Relaxed structures: NiAl(110) on ZrO2(−111) (baddeleyite structure)

The metal film is strained to fit the substrate, and the learned potential PET-MAD placed it. DFT then relaxed the substrate's upper half and the film's two nearest planes, with the rest of the film rigid.

The substrate's slab alone (72 O and 36 Zr atoms), relaxed in r2SCAN+rVV10:
108
Lattice="10.0093 6.5657 0 -10.2545 6.5657 0 0 0 27.5581" pbc="T T F"
O 1.728 1.572 5.5
O -1.772 8.137 5.5
O 4.982 8.137 5.5
O -2.052 2.448 5.938
O -5.552 9.013 5.938
O 1.202 9.013 5.938
O -3.531 5.801 6.017
O 3.224 5.801 6.017
O -0.276 12.367 6.017
Zr -0.043 1.498 6.373
O 0.113 3.634 6.358
Zr -3.543 8.064 6.373
Zr 3.211 8.064 6.373
O -3.386 10.199 6.358
O 3.368 10.199 6.358
Zr -1.899 4.407 6.643
Zr 4.855 4.407 6.643
Zr 1.355 10.973 6.643
O -7.284 6 6.698
O -0.529 6 6.698
O 6.225 6 6.698
Zr -5.319 5.115 6.913
Zr 1.436 5.115 6.913
Zr -7.156 8.067 6.938
Zr -0.401 8.067 6.938
Zr 6.353 8.067 6.938
Zr -2.064 11.681 6.913
O -3.859 3.671 7.44
O 2.896 3.671 7.44
O -0.604 10.236 7.44
O -5.155 7.091 7.634
O 1.6 7.091 7.634
O 8.354 7.091 7.634
O 1.13 1.45 7.989
O -2.37 8.015 7.989
O 4.385 8.015 7.989
O -1.653 4.09 8.623
O 5.102 4.09 8.623
O 1.602 10.656 8.623
O -5.605 4.805 9.001
O 1.15 4.805 9.001
O -2.35 11.371 9.001
O -6.884 8.273 9.226
O -0.13 8.273 9.226
O 6.625 8.273 9.226
Zr -3.63 3.917 9.546
Zr 3.125 3.917 9.546
Zr -0.375 10.483 9.546
O -3.412 5.962 9.634
O 3.343 5.962 9.634
O -0.157 12.527 9.634
Zr -5.38 6.855 9.808
Zr 1.375 6.855 9.808
Zr 8.13 6.855 9.808
Zr 1.389 0.954 9.969
Zr -2.111 7.52 9.969
Zr 4.644 7.52 9.969
O -0.581 1.872 10.137
O -4.08 8.438 10.137
O 2.674 8.438 10.137
Zr -0.378 3.922 10.245
Zr -3.878 10.488 10.245
Zr 2.877 10.488 10.245
O -7.337 6.104 10.552
O -0.582 6.104 10.552
O 6.173 6.104 10.552
O 1.613 3.013 10.78
O -1.886 9.578 10.78
O 4.868 9.578 10.78
O -2.342 3.739 11.163
O 4.412 3.739 11.163
O 0.912 10.305 11.163
O -5.114 6.373 11.793
O 1.641 6.373 11.793
O 8.396 6.373 11.793
O -9.08 7.287 12.14
O -2.325 7.287 12.14
O 4.429 7.287 12.14
O -0.132 4.152 12.352
O -3.632 10.717 12.352
O 3.123 10.717 12.352
Zr 1.335 2.703 12.861
Zr -7.078 6.318 12.851
Zr -0.324 6.318 12.851
Zr 6.431 6.318 12.851
Zr -2.165 9.269 12.861
Zr 4.589 9.269 12.861
Zr -2.088 3.414 13.143
Zr 4.667 3.414 13.143
O -6.956 8.385 13.087
O -0.201 8.385 13.087
O 6.553 8.385 13.087
Zr 1.167 9.98 13.143
O -4.1 4.186 13.422
O 2.654 4.186 13.422
Zr -3.937 6.323 13.407
Zr 2.817 6.323 13.407
Zr 9.572 6.323 13.407
O -0.845 10.751 13.422
O -0.452 2.013 13.759
O -3.951 8.579 13.759
O 2.803 8.579 13.759
O -1.935 5.374 13.851
O 4.82 5.374 13.851
O 1.32 11.94 13.851
O -5.709 6.25 14.286
O 1.045 6.25 14.286
O 7.8 6.25 14.286

The strained film alone (44 Al and 44 Ni atoms), relaxed in r2SCAN+rVV10:
88
Lattice="10.0093 6.5657 0 -10.2545 6.5657 0 0 0 27.5581" pbc="T T F"
Al 1.977 1.647 16.379
Al -0.797 2.244 16.379
Al -3.572 2.841 16.379
Al 5.594 5.229 16.379
Al 2.82 5.826 16.379
Al 0.046 6.423 16.379
Al -2.729 7.019 16.379
Al -5.503 7.616 16.379
Al 3.663 10.004 16.379
Al 0.889 10.601 16.379
Al -1.886 11.198 16.379
Ni 3.786 3.438 16.524
Ni 1.011 4.035 16.524
Ni -1.763 4.632 16.524
Ni -4.537 5.229 16.524
Ni -7.312 5.826 16.524
Ni 7.403 7.019 16.524
Ni 4.629 7.616 16.524
Ni 1.854 8.213 16.524
Ni -0.92 8.81 16.524
Ni -3.694 9.407 16.524
Ni -0.077 12.988 16.524
Al 2.399 3.735 18.435
Al -0.376 4.332 18.435
Al -3.15 4.929 18.435
Al -5.925 5.526 18.435
Al -8.699 6.123 18.435
Al 8.79 6.72 18.435
Al 6.016 7.317 18.435
Al 3.242 7.914 18.435
Al 0.467 8.51 18.435
Al -2.307 9.107 18.435
Al -5.082 9.704 18.435
Ni 0.59 1.945 18.458
Ni -2.184 2.541 18.458
Ni 6.982 4.929 18.458
Ni 4.207 5.526 18.458
Ni 1.433 6.123 18.458
Ni -1.341 6.72 18.458
Ni -4.116 7.316 18.458
Ni -6.89 7.913 18.458
Ni 5.05 9.704 18.458
Ni 2.276 10.301 18.458
Ni -0.498 10.898 18.458
Al 1.977 1.646 20.445
Al -0.797 2.243 20.445
Al -3.571 2.84 20.445
Ni 3.786 3.437 20.445
Ni 1.012 4.034 20.445
Ni -1.763 4.631 20.445
Ni -4.537 5.228 20.445
Al 5.595 5.228 20.445
Ni -7.311 5.825 20.445
Al 2.82 5.825 20.445
Al 0.046 6.422 20.445
Al -2.728 7.018 20.445
Ni 7.404 7.018 20.445
Al -5.503 7.615 20.445
Ni 4.629 7.615 20.445
Ni 1.855 8.212 20.445
Ni -0.92 8.809 20.445
Ni -3.694 9.406 20.445
Al 3.663 10.003 20.445
Al 0.889 10.6 20.445
Al -1.885 11.197 20.445
Ni -0.077 12.987 20.445
Ni 0.59 1.945 22.465
Ni -2.184 2.542 22.465
Al 2.399 3.736 22.465
Al -0.375 4.332 22.465
Al -3.15 4.929 22.465
Ni 6.982 4.929 22.465
Al -5.924 5.526 22.465
Ni 4.208 5.526 22.465
Al -8.699 6.123 22.465
Ni 1.433 6.123 22.465
Ni -1.341 6.72 22.465
Al 8.791 6.72 22.465
Ni -4.116 7.317 22.465
Al 6.016 7.317 22.465
Ni -6.89 7.914 22.465
Al 3.242 7.914 22.465
Al 0.468 8.511 22.465
Al -2.307 9.108 22.465
Al -5.081 9.704 22.465
Ni 5.051 9.704 22.465
Ni 2.276 10.301 22.465
Ni -0.498 10.898 22.465
